Relaxed structures: Pm-3m RuAl(110) on Fm-3m Na2Te(110)

3 cells of RuAl(110) on 1 of Na2Te(110), with [1-11] along [1-10]; the film is strained by −1.0% and −1.0% in the plane and +0.8% along its normal. The learned potential PET-MAD placed the film on the substrate, for up to three pairs of terminations. DFT then relaxed up to 6 Å on each side of the interface, with the rest of the substrate held and the rest of the film rigid, and the same atoms of each slab alone.

The interface (18 Al, 16 Na, 18 Ru and 8 Te atoms), relaxed in r2SCAN+rVV10:
60
Lattice="5.1078 0 0 0 7.2235 0 0 0 44.8" pbc="T T F"
Te 2.564 3.611 6.945
Na 0.009 1.986 7.007
Na 0.009 5.235 7.012
Te 5.107 0.002 9.385
Na 2.553 5.4 9.45
Na 2.555 1.823 9.453
Na 0 1.806 11.994
Te 2.554 3.612 11.994
Na 0 5.418 11.994
Te 0 0 14.547
Na 2.554 1.806 14.547
Na 2.554 5.418 14.547
Na 0 1.806 17.101
Te 2.554 3.612 17.101
Na 0 5.418 17.101
Te 0 0 19.655
Na 2.554 1.806 19.655
Na 2.554 5.418 19.655
Te 2.554 3.614 22.14
Na 5.089 1.812 22.224
Na 0.018 5.415 22.226
Na 2.522 1.944 24.713
Na 2.586 5.288 24.712
Te 0.001 0.005 24.873
Ru 0.873 1.206 27.19
Ru 4.238 6.028 27.19
Al 0.004 3.617 27.314
Ru 2.558 3.618 27.376
Al 3.406 1.215 27.455
Al 1.705 6.02 27.455
Al 0.002 0.006 29.357
Al 1.703 2.405 29.445
Al 3.408 4.831 29.446
Ru 2.556 0.006 29.478
Ru 4.275 2.423 29.467
Ru 0.837 4.812 29.467
Ru 0.841 1.196 31.543
Ru 4.271 6.039 31.543
Al 3.399 1.217 31.576
Al 0.002 3.617 31.586
Ru 2.556 3.617 31.554
Al 1.714 6.018 31.576
Al 0.001 0.006 33.68
Ru 2.556 0.006 33.694
Al 1.704 2.414 33.68
Ru 4.259 2.414 33.694
Ru 0.854 4.821 33.694
Al 3.406 4.822 33.68
Ru 0.854 1.21 35.781
Al 3.407 1.21 35.81
Al 0.002 3.618 35.81
Ru 2.556 3.618 35.781
Al 1.705 6.026 35.81
Ru 4.259 6.026 35.781
Al 0.003 0.008 37.87
Ru 2.559 0.008 37.903
Al 1.706 2.416 37.87
Ru 4.262 2.416 37.903
Ru 0.857 4.824 37.903
Al 3.408 4.824 37.87

The strained slab of Pm-3m RuAl(110) alone (18 Al and 18 Ru atoms), relaxed in r2SCAN+rVV10:
36
Lattice="5.1078 0 0 0 7.2235 0 0 0 24" pbc="T T F"
Ru 0.855 1.208 6.704
Al 3.409 1.208 6.738
Al 0.004 3.616 6.738
Ru 2.558 3.616 6.703
Al 1.707 6.024 6.738
Ru 4.261 6.024 6.703
Al 0.004 0.004 8.809
Ru 2.558 0.004 8.839
Al 1.706 2.412 8.809
Ru 4.26 2.412 8.839
Ru 0.855 4.82 8.839
Al 3.409 4.82 8.809
Ru 0.855 1.208 10.923
Al 3.408 1.208 10.946
Al 0.003 3.616 10.946
Ru 2.557 3.616 10.923
Al 1.706 6.024 10.946
Ru 4.26 6.024 10.923
Al 0.002 0.004 13.049
Al 1.705 2.412 13.049
Al 3.407 4.82 13.049
Ru 2.557 0.004 13.063
Ru 4.26 2.412 13.063
Ru 0.855 4.819 13.063
Ru 0.855 1.208 15.15
Al 3.408 1.208 15.179
Al 0.003 3.616 15.179
Ru 2.557 3.615 15.15
Al 1.706 6.024 15.179
Ru 4.26 6.023 15.15
Al 0.004 0.006 17.239
Al 1.707 2.414 17.239
Al 3.41 4.822 17.239
Ru 2.56 0.006 17.272
Ru 4.263 2.414 17.272
Ru 0.858 4.821 17.272
